Relaxed structures from a DFT study of interstitial H in amorphous In-Zn oxide (In:Zn = 1:2)

They can include metastable forms and reference structures, such as a clean host or a free molecule. Learned potentials proposed many of the starting structures, and made any amorphous part.

A periodic cell (HIn24O84Zn48, charge +1), relaxed in r2SCAN:
157
Lattice="12.6061 0 0 0 12.6061 0 0 0 12.6061" pbc="T T T"
O 4.722 4.524 0.03
Zn 4.896 8.319 0.211
O 12.536 8.365 0.272
Zn 4.364 12.357 0.3
In 8.024 10.041 0.351
Zn 1.247 11.88 0.412
O 10.179 10.299 0.499
O 9.497 5.011 0.622
Zn 11.731 6.647 0.577
O 5.989 9.819 0.662
O 12.492 4.909 0.867
In 11.851 1.519 0.954
Zn 8.021 3.808 0.997
O 4.253 1.708 1.15
Zn 2.553 2.665 1.18
Zn 8.711 0.579 1.507
In 8.604 6.788 1.457
O 1.232 1.229 1.648
O 1.876 7.115 1.705
O 7.507 2.135 1.811
O 0.725 10.677 1.834
O 7.086 5.404 1.907
In 4.964 5.174 1.954
Zn 0.705 8.724 2.041
Zn 11.333 10.943 2.008
O 7.81 11.444 2.023
O 10.624 0.156 2.129
O 10.689 2.764 2.14
Zn 1.404 5.257 2.069
O 4.848 7.313 2.05
O 4.131 11.786 2.187
O 10.601 6.769 2.339
Zn 5.854 10.856 2.309
O 2.976 4.211 2.425
In 10.991 4.694 2.55
O 8.097 8.411 2.716
Zn 2.423 11.126 2.759
Zn 4.444 0.991 2.938
Zn 3.165 7.552 3.066
Zn 8.711 10.244 3.317
In 6.289 7.937 3.532
Zn 1.362 1.103 3.598
Zn 10.733 1.466 3.616
O 0.214 4.869 3.644
O 2.904 9.41 3.607
O 10.674 9.959 3.594
O 5.327 3.877 3.657
Zn 10.972 8.018 3.747
In 7.029 2.28 3.82
O 0.348 8.204 3.944
O 5.877 9.95 4.087
O 3.122 1.798 4.225
H 5.834 4.522 4.174
O 5.758 0.701 4.354
O 1.418 11.777 4.404
O 9.008 1.686 4.461
O 2.797 6.22 4.533
O 12.399 1.726 4.572
In 3.216 3.994 4.64
Zn 0.844 6.455 4.655
O 10.322 4.521 4.877
O 5.619 6.623 4.918
Zn 4.146 9.906 5.031
In 1.303 9.714 5.07
O 8.615 10.815 5.187
Zn 6.366 11.564 5.333
In 12.339 3.721 5.447
Zn 9.119 0.118 5.515
O 7.222 3.437 5.586
O 10.578 7.9 5.689
Zn 0.165 0.035 5.796
Zn 9.211 3.225 5.785
In 10.557 10.123 5.774
In 3.782 0.767 5.95
Zn 9.703 6.097 5.883
O 1.736 3.6 6.115
O 4.471 11.432 6.153
In 3.862 6.858 6.263
O 2.877 8.852 6.274
O 10.892 12.499 6.324
O 0.197 5.81 6.372
O 4.328 4.638 6.459
In 6.408 5.24 6.492
O 12.524 10.243 6.535
O 7.479 0.017 6.646
O 8.008 6.546 6.707
O 1.835 0.507 6.839
Zn 11.685 7.17 7.185
In 7.003 1.901 7.326
O 6.537 9.943 7.255
Zn 8.157 10.91 7.301
O 11.944 2.747 7.418
Zn 6.997 8.132 7.437
O 4.866 1.7 7.466
O 9.104 2.464 7.561
Zn 1.251 2.184 7.708
O 5.481 6.95 7.691
Zn 10.617 1.194 7.834
O 10.372 5.79 7.818
O 9.909 10.247 7.845
In 1.48 5.062 7.864
Zn 4.846 10.512 7.937
O 2.697 6.728 8.113
Zn 2.089 8.674 8.135
O 6.554 3.9 8.212
In 4.443 3.61 8.449
Zn 11.011 4.091 8.53
Zn 2.237 12.161 8.489
Zn 8.783 6.414 8.622
O 0.098 8.05 8.581
In 12.035 10.078 8.629
O 2.39 3.449 8.791
O 3.906 9.118 9.056
O 1.459 10.46 9.112
O 8.101 8.188 9.154
O 4.084 11.81 9.207
O 12.599 4.882 9.449
O 1.434 1.029 9.486
O 7.156 1.363 9.493
In 4.436 7.17 9.506
Zn 9.094 9.732 9.583
O 10.783 0.513 9.71
Zn 5.207 0.685 9.688
In 7.842 3.429 9.761
O 4.503 5.154 9.984
Zn 12.569 6.792 10.047
O 9.876 3.697 10.139
O 4.482 2.369 10.339
O 7.984 5.648 10.273
Zn 2.57 2.211 10.433
O 10.935 9.911 10.388
Zn 12.553 0.869 10.544
In 3.118 10.358 10.596
Zn 7.536 7.571 10.886
Zn 7.589 0.164 11.014
Zn 10.138 2.008 10.963
O 8.321 10.937 10.967
O 1.596 6.107 11.242
Zn 6.062 5.274 11.318
Zn 9.684 5.336 11.304
O 11.055 6.717 11.284
O 5.692 7.255 11.314
Zn 3.196 4.925 11.425
In 0.318 4.307 11.487
In 10.367 11.683 11.457
O 11.933 2.476 11.676
O 5.811 0.347 11.771
O 7.135 3.558 11.765
O 3.238 8.732 11.884
O 2.778 11.878 11.945
O 2.128 3.322 11.966
Zn 10.79 8.712 11.972
O 9.174 0.781 12.13
In 5.465 2.426 12.244
O 12.207 12.444 12.181
Zn 1.773 7.651 12.396
O 8.674 8.072 12.371

A periodic cell (HIn24O84Zn48, charge +1), relaxed in HSE06:
157
Lattice="12.6061 0 0 0 12.6061 0 0 0 12.6061" pbc="T T T"
O 4.722 4.531 0.029
Zn 4.9 8.322 0.197
O 12.535 8.365 0.28
In 8.037 10.049 0.338
Zn 1.188 11.682 0.291
Zn 4.304 12.392 0.288
O 10.182 10.315 0.478
O 9.493 5.016 0.632
Zn 11.715 6.649 0.572
O 6.023 9.788 0.669
O 12.507 4.927 0.867
In 11.903 1.509 0.97
Zn 8.003 3.813 0.988
O 4.258 1.724 1.133
Zn 2.561 2.69 1.183
Zn 8.727 0.574 1.512
In 8.604 6.783 1.471
O 1.241 1.311 1.701
O 1.88 7.128 1.715
O 7.55 2.143 1.84
O 0.718 10.666 1.832
In 4.97 5.175 1.949
O 7.077 5.412 1.88
Zn 11.312 10.95 2.019
O 7.829 11.422 2.014
O 10.647 0.173 2.126
O 10.738 2.776 2.128
Zn 1.409 5.275 2.09
O 4.85 7.304 2.063
Zn 0.701 8.714 2.059
O 4.123 11.795 2.169
O 10.6 6.755 2.343
Zn 5.85 10.855 2.287
O 2.99 4.234 2.437
In 11.014 4.695 2.537
O 8.107 8.36 2.777
Zn 2.409 11.146 2.761
Zn 4.44 0.998 2.928
Zn 3.168 7.562 3.074
Zn 8.697 10.214 3.33
In 6.279 7.939 3.534
Zn 1.364 1.15 3.627
Zn 10.738 1.497 3.606
O 5.337 3.886 3.645
O 2.893 9.426 3.607
O 10.671 9.946 3.595
O 0.206 4.885 3.653
In 7.053 2.275 3.826
Zn 10.972 8.008 3.755
O 0.35 8.205 3.963
O 5.879 9.953 4.072
O 3.145 1.804 4.249
H 5.853 4.515 4.164
O 5.784 0.706 4.308
O 1.401 11.775 4.409
O 9.021 1.674 4.471
O 2.805 6.225 4.543
O 12.392 1.746 4.596
In 3.232 4.004 4.642
Zn 0.854 6.456 4.677
O 10.332 4.51 4.902
O 5.628 6.646 4.936
Zn 4.149 9.916 5.019
In 1.306 9.719 5.07
O 8.646 10.81 5.194
Zn 6.346 11.607 5.303
Zn 9.143 0.115 5.539
In 12.338 3.737 5.454
O 7.22 3.435 5.579
O 10.574 7.886 5.694
Zn 0.16 0.051 5.788
Zn 9.208 3.212 5.788
In 10.562 10.096 5.775
Zn 9.704 6.088 5.907
In 3.766 0.773 5.967
O 1.736 3.621 6.094
O 4.47 11.45 6.134
In 3.872 6.855 6.26
O 2.881 8.851 6.261
O 4.342 4.635 6.449
O 0.2 5.809 6.39
O 10.908 12.495 6.355
In 6.407 5.229 6.485
O 12.515 10.193 6.534
O 7.475 0.016 6.628
O 8.002 6.515 6.726
O 1.836 0.511 6.846
Zn 11.683 7.166 7.196
In 7.007 1.89 7.329
O 6.531 9.919 7.262
Zn 8.145 10.886 7.252
O 4.876 1.711 7.442
O 11.944 2.768 7.423
Zn 6.996 8.113 7.454
O 9.089 2.448 7.562
Zn 1.243 2.191 7.7
O 5.477 6.934 7.686
Zn 10.616 1.203 7.847
O 10.374 5.799 7.846
O 9.907 10.233 7.835
In 1.482 5.061 7.861
Zn 4.844 10.508 7.921
O 2.702 6.714 8.093
Zn 2.088 8.66 8.121
O 6.558 3.891 8.21
In 4.453 3.609 8.433
Zn 2.217 12.168 8.51
Zn 11.02 4.103 8.554
Zn 8.77 6.407 8.636
O 0.101 8.041 8.594
In 12.035 10.054 8.621
O 2.406 3.453 8.754
O 3.901 9.095 9.047
O 1.451 10.454 9.108
O 8.105 8.185 9.17
O 4.079 11.796 9.193
O 1.42 1.044 9.488
O 7.148 1.362 9.488
O 0.016 4.869 9.472
In 4.444 7.154 9.482
Zn 9.097 9.738 9.574
O 10.775 0.533 9.73
Zn 5.199 0.676 9.692
In 7.833 3.418 9.76
O 4.496 5.15 9.969
O 9.853 3.692 10.146
Zn 12.566 6.778 10.062
O 4.473 2.369 10.315
O 7.969 5.64 10.287
Zn 2.561 2.242 10.406
O 10.942 9.937 10.376
Zn 12.539 0.893 10.547
In 3.13 10.333 10.565
Zn 7.535 7.571 10.901
Zn 7.572 0.168 11.025
Zn 10.143 2.019 10.999
O 8.319 10.939 10.965
Zn 6.055 5.274 11.305
Zn 9.67 5.335 11.317
O 1.594 6.114 11.255
O 11.04 6.728 11.286
O 5.677 7.258 11.287
Zn 3.198 4.937 11.42
In 10.355 11.699 11.444
In 0.33 4.308 11.508
O 11.939 2.485 11.703
O 5.778 0.355 11.756
O 7.117 3.537 11.753
O 3.231 8.757 11.899
O 2.756 11.832 11.914
O 2.135 3.333 11.954
Zn 10.809 8.735 11.962
O 9.158 0.774 12.128
In 5.437 2.434 12.21
O 12.199 12.444 12.174
Zn 1.777 7.656 12.408
O 8.659 8.071 12.4

A periodic cell (In24O84Zn48), relaxed in r2SCAN:
156
Lattice="12.6061 0 0 0 12.6061 0 0 0 12.6061" pbc="T T T"
O 4.745 4.54 0.104
Zn 4.901 8.281 0.229
O 12.531 8.369 0.266
In 8.025 10.033 0.343
Zn 4.341 12.389 0.288
Zn 1.245 11.921 0.425
O 10.181 10.301 0.485
O 9.527 5.026 0.582
Zn 11.731 6.645 0.558
O 5.998 9.782 0.688
In 11.82 1.527 0.922
O 12.492 4.909 0.851
Zn 8.063 3.812 0.986
O 4.217 1.7 1.115
Zn 2.532 2.68 1.183
In 8.619 6.797 1.434
Zn 8.686 0.611 1.508
O 1.204 1.219 1.615
O 1.874 7.135 1.706
O 7.476 2.155 1.779
O 0.732 10.681 1.823
O 7.154 5.395 1.921
O 4.867 7.258 2.048
Zn 0.707 8.731 2.039
Zn 11.337 10.952 1.992
O 7.81 11.46 1.995
O 10.613 0.162 2.105
O 10.663 2.775 2.11
In 5.044 5.081 2.088
Zn 1.4 5.274 2.06
O 4.125 11.815 2.179
O 10.605 6.781 2.326
Zn 5.852 10.905 2.281
O 2.919 4.195 2.415
In 10.987 4.701 2.536
O 8.104 8.44 2.675
Zn 2.438 11.116 2.756
Zn 4.435 1.054 2.929
Zn 3.19 7.527 3.063
Zn 8.713 10.267 3.298
In 6.282 7.998 3.483
Zn 1.34 1.087 3.567
Zn 10.7 1.478 3.595
O 0.194 4.895 3.629
O 2.923 9.401 3.606
O 10.678 9.966 3.576
O 5.264 3.77 3.675
Zn 10.976 8.024 3.744
In 6.922 2.418 3.792
O 0.35 8.206 3.945
O 5.885 10.009 4.061
O 3.075 1.748 4.22
O 5.737 0.736 4.357
O 8.953 1.683 4.391
O 1.39 11.758 4.384
O 12.38 1.729 4.537
O 2.814 6.221 4.535
In 3.307 3.961 4.609
Zn 0.87 6.453 4.646
O 10.333 4.511 4.849
O 5.607 6.837 4.986
Zn 4.166 9.902 5.032
In 1.311 9.712 5.067
O 8.62 10.824 5.168
Zn 6.345 11.627 5.287
In 12.365 3.721 5.417
Zn 9.087 0.144 5.485
O 7.264 3.409 5.618
Zn 9.235 3.189 5.738
O 10.565 7.904 5.679
Zn 0.168 0.042 5.772
In 10.563 10.147 5.757
In 3.8 0.776 5.942
Zn 9.698 6.084 5.855
O 1.764 3.601 6.077
O 4.471 11.433 6.156
In 6.372 5.208 6.296
In 3.854 6.881 6.28
O 2.87 8.873 6.286
O 10.886 12.494 6.27
O 0.201 5.811 6.36
O 4.319 4.663 6.47
O 12.525 10.24 6.532
O 7.466 0.01 6.64
O 7.982 6.495 6.651
O 1.838 0.495 6.827
Zn 11.674 7.165 7.17
In 7.022 1.914 7.314
O 6.525 9.905 7.252
Zn 8.133 10.881 7.252
O 11.972 2.743 7.392
Zn 6.964 8.083 7.381
O 4.874 1.708 7.474
O 9.141 2.422 7.512
Zn 1.282 2.188 7.679
O 5.471 6.915 7.712
Zn 10.64 1.173 7.801
In 1.499 5.051 7.831
O 10.361 5.782 7.79
O 9.903 10.264 7.826
Zn 4.85 10.509 7.934
O 2.683 6.735 8.126
Zn 2.083 8.679 8.142
O 6.572 3.923 8.177
In 4.481 3.651 8.451
Zn 11.016 4.083 8.494
Zn 2.245 12.163 8.486
Zn 8.734 6.378 8.561
O 0.089 8.053 8.566
In 12.027 10.08 8.618
O 2.422 3.449 8.762
O 8.107 8.177 9.104
O 3.903 9.116 9.062
O 1.454 10.465 9.116
O 4.093 11.812 9.209
O 0.004 4.876 9.424
O 1.454 1.042 9.479
O 7.167 1.379 9.487
In 4.442 7.164 9.512
Zn 9.078 9.733 9.551
O 10.805 0.498 9.681
Zn 5.209 0.709 9.668
In 7.813 3.461 9.759
O 4.5 5.158 10.031
Zn 12.592 6.785 10.024
O 9.864 3.692 10.095
O 4.506 2.39 10.346
O 7.997 5.657 10.256
Zn 2.593 2.239 10.411
O 10.921 9.909 10.37
Zn 12.568 0.868 10.529
In 3.123 10.355 10.599
Zn 7.555 7.572 10.845
Zn 10.137 2.001 10.908
Zn 7.585 0.171 11.007
O 8.314 10.936 10.954
O 1.604 6.109 11.244
Zn 9.702 5.338 11.262
O 11.076 6.715 11.259
O 5.717 7.267 11.313
Zn 6.055 5.294 11.378
In 10.362 11.683 11.441
In 0.323 4.311 11.469
Zn 3.216 4.936 11.497
O 11.927 2.481 11.644
O 5.816 0.358 11.773
O 7.138 3.584 11.764
O 3.251 8.724 11.888
O 2.767 11.873 11.938
O 2.129 3.327 11.954
Zn 10.79 8.71 11.953
O 9.182 0.791 12.108
O 12.202 12.445 12.162
In 5.48 2.443 12.266
O 8.691 8.074 12.34
Zn 1.772 7.658 12.396

A periodic cell (HIn24O84Zn48, charge -1), relaxed in r2SCAN:
157
Lattice="12.6061 0 0 0 12.6061 0 0 0 12.6061" pbc="T T T"
O 4.784 4.564 0.167
Zn 4.251 12.48 0.237
Zn 4.886 8.255 0.256
O 12.55 8.357 0.321
In 8.068 9.986 0.375
Zn 1.247 11.876 0.448
O 9.584 5.042 0.527
O 10.224 10.284 0.481
Zn 11.733 6.624 0.574
In 11.89 1.545 0.915
Zn 8.163 3.765 0.916
O 12.553 4.908 0.885
O 4.164 1.726 1.016
O 6.113 9.539 1.054
Zn 2.525 2.74 1.202
Zn 8.845 0.559 1.439
In 8.629 6.755 1.481
O 1.243 1.256 1.649
O 7.691 2.075 1.686
O 1.889 7.137 1.776
O 7.219 5.287 1.874
O 0.789 10.681 1.872
O 7.896 11.474 1.938
O 4.824 7.204 2.046
Zn 11.377 10.923 1.997
O 10.717 0.152 2.092
O 10.723 2.763 2.12
Zn 1.445 5.28 2.139
Zn 0.732 8.733 2.094
O 4.143 11.928 2.139
In 5.132 5.036 2.199
Zn 5.919 11.18 2.233
O 10.631 6.751 2.342
O 2.983 4.185 2.498
In 11.027 4.685 2.55
H 5.513 2.914 2.807
O 8.197 8.349 2.813
Zn 2.53 11.131 2.799
Zn 4.461 1.211 2.899
Zn 3.206 7.515 3.157
In 6.178 8.324 3.194
Zn 8.664 10.254 3.353
Zn 1.392 1.152 3.605
Zn 10.752 1.449 3.598
O 10.667 9.974 3.558
In 7.037 2.233 3.683
O 0.199 4.925 3.685
Zn 10.947 8.041 3.726
O 3.008 9.427 3.655
O 0.331 8.288 3.999
O 6.073 10.294 3.952
O 3.129 1.865 4.256
O 5.171 4.926 4.273
O 5.715 0.706 4.382
O 9.005 1.596 4.399
O 1.475 11.831 4.398
O 12.404 1.747 4.565
O 2.679 6.299 4.646
In 3.237 4.099 4.717
Zn 0.743 6.53 4.735
O 10.289 4.472 4.841
O 5.299 7.938 5.095
Zn 4.377 9.736 5.087
In 1.4 9.777 5.096
O 8.704 10.779 5.225
Zn 6.311 11.654 5.355
O 7.191 3.228 5.535
In 12.317 3.733 5.462
Zn 9.116 0.099 5.565
Zn 9.177 3.153 5.728
O 10.529 7.872 5.667
In 10.619 10.107 5.747
Zn 0.185 0.043 5.796
Zn 9.6 6.077 5.777
In 3.787 0.735 5.917
O 1.698 3.615 6.137
In 6.208 5.005 6.161
O 4.411 11.375 6.163
In 3.77 6.94 6.332
O 10.915 12.536 6.321
O 0.114 5.803 6.437
O 7.778 6.42 6.367
O 2.768 8.895 6.402
O 12.553 10.317 6.521
O 4.144 4.689 6.676
Zn 6.668 8.062 6.695
O 7.486 12.544 6.692
O 1.838 0.516 6.853
Zn 11.543 7.13 7.24
O 6.483 9.873 7.176
Zn 8.139 10.739 7.239
In 6.98 1.842 7.309
O 11.936 2.788 7.445
O 4.835 1.668 7.49
O 9.091 2.425 7.521
O 5.462 6.866 7.638
Zn 1.263 2.201 7.719
O 10.142 5.797 7.749
Zn 10.636 1.219 7.818
O 9.937 10.223 7.829
In 1.499 5.064 7.861
Zn 4.823 10.461 7.933
O 6.539 3.877 8.113
O 2.651 6.754 8.227
Zn 2.032 8.676 8.211
Zn 8.445 6.481 8.381
In 4.449 3.617 8.524
Zn 10.964 4.177 8.487
Zn 2.266 12.158 8.491
O 0.013 8.071 8.566
In 12.019 10.117 8.606
O 2.37 3.461 8.844
O 8.043 8.219 9.109
O 3.917 9.09 9.121
O 1.445 10.467 9.15
O 4.102 11.781 9.223
O 12.567 4.941 9.437
O 1.473 1.029 9.492
O 7.151 1.368 9.495
In 4.523 7.137 9.469
Zn 9.096 9.686 9.566
O 10.831 0.494 9.674
Zn 5.207 0.687 9.673
In 7.819 3.473 9.691
O 9.857 3.713 10.093
O 4.536 5.15 10.076
Zn 0.015 6.838 10.054
O 7.946 5.665 10.188
O 4.488 2.359 10.367
O 10.935 9.913 10.378
Zn 12.585 0.848 10.531
Zn 2.568 2.234 10.469
In 3.119 10.349 10.618
Zn 7.563 7.593 10.837
Zn 10.171 2.022 10.882
Zn 7.592 0.157 11.012
O 8.304 10.901 10.999
Zn 9.666 5.41 11.197
O 1.623 6.146 11.271
O 11.09 6.747 11.275
O 5.712 7.294 11.326
Zn 6.091 5.313 11.424
In 10.38 11.673 11.435
In 0.33 4.346 11.47
O 11.96 2.493 11.633
Zn 3.253 4.971 11.551
O 7.163 3.576 11.72
O 5.824 0.341 11.79
O 2.711 11.917 11.889
O 9.227 0.778 12.045
O 2.135 3.377 11.976
Zn 10.836 8.709 11.964
O 3.233 8.84 12.043
O 12.225 12.444 12.167
In 5.508 2.465 12.256
O 8.68 8.032 12.379
Zn 1.802 7.662 12.465

A periodic cell (HIn24O84Zn48, charge -1), relaxed in HSE06:
157
Lattice="12.6061 0 0 0 12.6061 0 0 0 12.6061" pbc="T T T"
O 4.77 4.572 0.162
Zn 4.89 8.27 0.243
Zn 4.193 12.498 0.233
O 12.553 8.363 0.325
Zn 1.172 11.579 0.27
In 8.075 9.998 0.368
O 9.571 5.043 0.544
O 10.225 10.302 0.466
Zn 11.718 6.635 0.573
In 11.96 1.522 0.941
Zn 8.129 3.774 0.925
O 12.563 4.933 0.885
O 4.159 1.74 1.001
O 6.128 9.543 1.039
Zn 2.538 2.782 1.203
Zn 8.867 0.556 1.45
In 8.629 6.755 1.489
O 1.253 1.391 1.734
O 7.746 2.086 1.737
O 7.191 5.318 1.836
O 1.898 7.149 1.783
O 0.778 10.662 1.864
O 7.909 11.46 1.934
O 4.824 7.22 2.047
Zn 11.352 10.927 2.015
O 10.746 0.165 2.093
O 10.777 2.77 2.108
Zn 0.728 8.716 2.117
O 4.139 11.938 2.129
In 5.125 5.054 2.19
Zn 1.446 5.299 2.162
Zn 5.914 11.17 2.227
O 10.624 6.738 2.347
O 3.002 4.221 2.509
In 11.047 4.683 2.535
H 5.531 2.903 2.805
O 8.186 8.319 2.84
Zn 2.506 11.167 2.799
Zn 4.46 1.222 2.896
Zn 3.21 7.534 3.166
In 6.176 8.321 3.185
Zn 8.649 10.233 3.364
Zn 10.759 1.481 3.588
O 2.986 9.451 3.649
O 10.659 9.955 3.564
Zn 1.397 1.217 3.652
In 7.045 2.209 3.697
O 0.19 4.941 3.692
Zn 10.945 8.025 3.738
O 6.084 10.283 3.943
O 0.329 8.283 4.018
O 3.159 1.878 4.288
O 5.187 4.925 4.256
O 5.727 0.693 4.366
O 9.02 1.578 4.409
O 1.437 11.828 4.394
O 12.392 1.77 4.604
In 3.259 4.111 4.716
O 2.691 6.303 4.653
Zn 0.758 6.527 4.759
O 10.297 4.465 4.859
O 5.285 7.939 5.073
Zn 4.369 9.741 5.062
In 1.392 9.783 5.094
O 8.728 10.782 5.23
Zn 6.314 11.656 5.348
O 7.195 3.209 5.536
In 12.316 3.752 5.472
Zn 9.148 0.1 5.596
Zn 9.182 3.134 5.721
O 10.519 7.858 5.674
Zn 0.186 0.059 5.792
Zn 9.595 6.064 5.797
In 10.617 10.078 5.752
In 3.813 0.74 5.928
O 1.702 3.651 6.119
In 6.221 4.983 6.136
O 4.415 11.378 6.145
In 3.775 6.94 6.327
O 7.765 6.398 6.369
O 2.758 8.887 6.383
O 10.938 12.527 6.362
O 0.109 5.805 6.455
O 12.537 10.263 6.521
O 4.18 4.681 6.658
Zn 6.652 8.051 6.661
O 7.492 12.546 6.69
O 1.861 0.522 6.848
O 6.494 9.859 7.169
Zn 8.143 10.736 7.221
In 7.003 1.838 7.322
Zn 11.53 7.124 7.254
O 4.862 1.672 7.48
O 9.098 2.411 7.515
O 11.948 2.81 7.453
O 5.452 6.87 7.623
Zn 1.274 2.209 7.693
Zn 10.65 1.23 7.836
O 10.131 5.798 7.771
O 9.941 10.206 7.829
In 1.486 5.066 7.866
Zn 4.833 10.455 7.91
O 6.556 3.87 8.118
O 2.654 6.737 8.206
Zn 2.027 8.659 8.189
Zn 8.423 6.474 8.395
In 4.466 3.624 8.501
Zn 10.959 4.178 8.51
Zn 2.254 12.164 8.502
O 0.009 8.056 8.584
In 12.022 10.091 8.598
O 2.39 3.469 8.802
O 8.061 8.211 9.137
O 3.921 9.069 9.091
O 1.441 10.457 9.139
O 4.106 11.77 9.203
In 4.534 7.129 9.445
O 1.463 1.041 9.489
O 7.153 1.372 9.499
O 12.573 4.925 9.465
Zn 9.105 9.687 9.569
O 10.823 0.519 9.701
Zn 5.203 0.687 9.666
In 7.801 3.468 9.713
O 9.831 3.706 10.108
O 4.533 5.154 10.056
Zn 0.005 6.823 10.075
O 7.924 5.655 10.212
O 4.48 2.367 10.335
Zn 2.559 2.27 10.431
O 10.948 9.943 10.373
Zn 12.576 0.873 10.533
In 3.149 10.32 10.57
Zn 10.175 2.033 10.928
Zn 7.558 7.593 10.855
Zn 7.571 0.163 11.033
O 8.302 10.904 11.003
Zn 9.65 5.408 11.216
O 1.612 6.153 11.281
O 11.068 6.761 11.285
O 5.696 7.3 11.303
Zn 6.078 5.316 11.423
In 10.367 11.691 11.426
In 0.334 4.343 11.495
Zn 3.249 4.986 11.53
O 11.968 2.493 11.668
O 7.136 3.554 11.727
O 5.783 0.35 11.772
O 2.7 11.843 11.861
O 2.139 3.391 11.956
Zn 10.851 8.734 11.957
O 3.232 8.843 12.021
O 9.21 0.769 12.052
In 5.463 2.473 12.221
O 12.225 12.432 12.157
O 8.663 8.039 12.406
Zn 1.807 7.666 12.473

A periodic cell (HIn24O84Zn48, charge +1), relaxed in r2SCAN:
157
Lattice="12.6061 0 0 0 12.6061 0 0 0 12.6061" pbc="T T T"
O 4.747 4.494 0.002
Zn 4.871 8.236 0.208
O 12.546 8.376 0.245
Zn 4.255 12.442 0.276
In 8.056 9.977 0.424
Zn 1.222 11.866 0.429
O 10.192 10.274 0.529
O 9.547 4.985 0.624
Zn 11.784 6.638 0.565
O 12.505 4.884 0.849
In 11.834 1.503 0.955
Zn 8.043 3.806 0.972
O 4.234 1.721 1.124
O 6.117 9.437 1.098
Zn 2.514 2.651 1.161
Zn 8.687 0.629 1.541
In 8.671 6.764 1.467
O 1.219 1.194 1.633
O 1.818 7.107 1.707
O 7.468 2.171 1.825
O 7.101 5.428 1.79
O 0.73 10.666 1.853
In 5.002 5.017 1.968
O 4.75 7.161 2.001
Zn 0.668 8.717 2.041
Zn 11.338 10.952 2.029
O 7.806 11.454 2.013
O 10.599 0.153 2.14
O 10.683 2.754 2.136
Zn 1.41 5.233 2.055
O 4.125 11.805 2.151
O 10.665 6.763 2.332
Zn 5.875 11.019 2.331
O 2.939 4.159 2.398
In 11.011 4.68 2.537
O 8.243 8.372 2.784
Zn 2.443 11.098 2.767
Zn 4.444 1.037 2.922
Zn 3.127 7.527 3.049
In 6.233 8.164 3.116
Zn 8.737 10.245 3.336
Zn 1.349 1.08 3.585
Zn 10.699 1.477 3.628
O 0.221 4.862 3.638
O 2.939 9.39 3.616
O 10.704 9.966 3.616
O 5.315 3.97 3.74
In 6.914 2.467 3.828
Zn 10.963 8.015 3.761
O 0.356 8.194 3.959
O 5.887 10.013 4.084
O 3.101 1.754 4.215
O 5.756 0.745 4.333
H 5.484 5.979 4.274
O 8.956 1.706 4.433
O 1.426 11.755 4.404
O 2.839 6.21 4.533
O 12.39 1.708 4.559
In 3.309 3.95 4.61
Zn 0.867 6.436 4.642
O 5.692 6.794 4.769
O 10.338 4.499 4.885
Zn 4.17 9.896 5.045
In 1.307 9.706 5.075
O 8.627 10.823 5.189
Zn 6.354 11.629 5.304
In 12.373 3.706 5.429
Zn 9.098 0.136 5.476
O 7.261 3.404 5.676
O 10.569 7.894 5.7
Zn 0.157 0.023 5.789
Zn 9.243 3.184 5.796
In 10.562 10.131 5.788
In 3.775 0.754 5.943
Zn 9.7 6.079 5.875
O 1.782 3.597 6.087
O 4.486 11.427 6.164
In 3.808 6.856 6.288
O 2.876 8.854 6.292
O 10.876 12.496 6.308
O 0.219 5.806 6.366
O 4.35 4.683 6.478
In 6.416 5.173 6.484
O 12.53 10.246 6.549
O 7.475 0.011 6.638
O 7.99 6.498 6.701
O 1.83 0.489 6.833
Zn 11.688 7.154 7.178
In 7.009 1.883 7.335
O 6.544 9.919 7.308
Zn 8.147 10.906 7.281
O 11.96 2.736 7.401
Zn 7.033 8.115 7.409
O 4.864 1.698 7.454
O 9.121 2.446 7.597
O 5.47 6.974 7.607
Zn 1.258 2.169 7.697
Zn 10.622 1.165 7.839
O 10.375 5.772 7.81
In 1.488 5.035 7.851
O 9.895 10.246 7.858
Zn 4.846 10.492 7.948
O 2.682 6.718 8.135
O 6.554 3.885 8.246
Zn 2.069 8.669 8.155
In 4.45 3.592 8.461
Zn 11.02 4.071 8.518
Zn 2.223 12.146 8.484
Zn 8.789 6.384 8.624
O 0.087 8.047 8.581
In 12.013 10.071 8.641
O 2.399 3.428 8.783
O 8.11 8.158 9.149
O 3.889 9.098 9.083
O 1.442 10.451 9.126
O 4.072 11.792 9.207
O 0.005 4.87 9.441
O 1.416 1.016 9.475
O 7.153 1.319 9.501
In 4.468 7.151 9.46
Zn 9.063 9.727 9.592
O 10.777 0.481 9.717
Zn 5.209 0.66 9.676
In 7.874 3.392 9.754
O 4.521 5.149 9.975
Zn 12.59 6.779 10.042
O 9.901 3.681 10.142
O 4.481 2.337 10.336
O 7.996 5.629 10.286
Zn 2.567 2.181 10.425
O 10.903 9.905 10.396
Zn 12.552 0.829 10.553
In 3.094 10.36 10.601
Zn 7.559 7.55 10.892
Zn 7.574 0.134 11.04
Zn 10.148 1.984 10.964
O 8.273 10.881 11.038
O 1.618 6.112 11.24
Zn 6.088 5.264 11.318
Zn 9.708 5.317 11.305
O 11.078 6.697 11.279
O 5.694 7.268 11.281
Zn 3.21 4.915 11.422
In 0.322 4.289 11.472
In 10.34 11.662 11.487
O 11.942 2.451 11.675
O 7.163 3.522 11.745
O 5.79 0.302 11.789
O 2.132 3.313 11.941
O 2.712 11.918 11.903
Zn 10.795 8.691 11.966
O 3.233 8.818 11.986
O 9.159 0.772 12.137
In 5.486 2.41 12.227
O 12.181 12.42 12.192
Zn 1.79 7.653 12.398
O 8.705 8.043 12.37
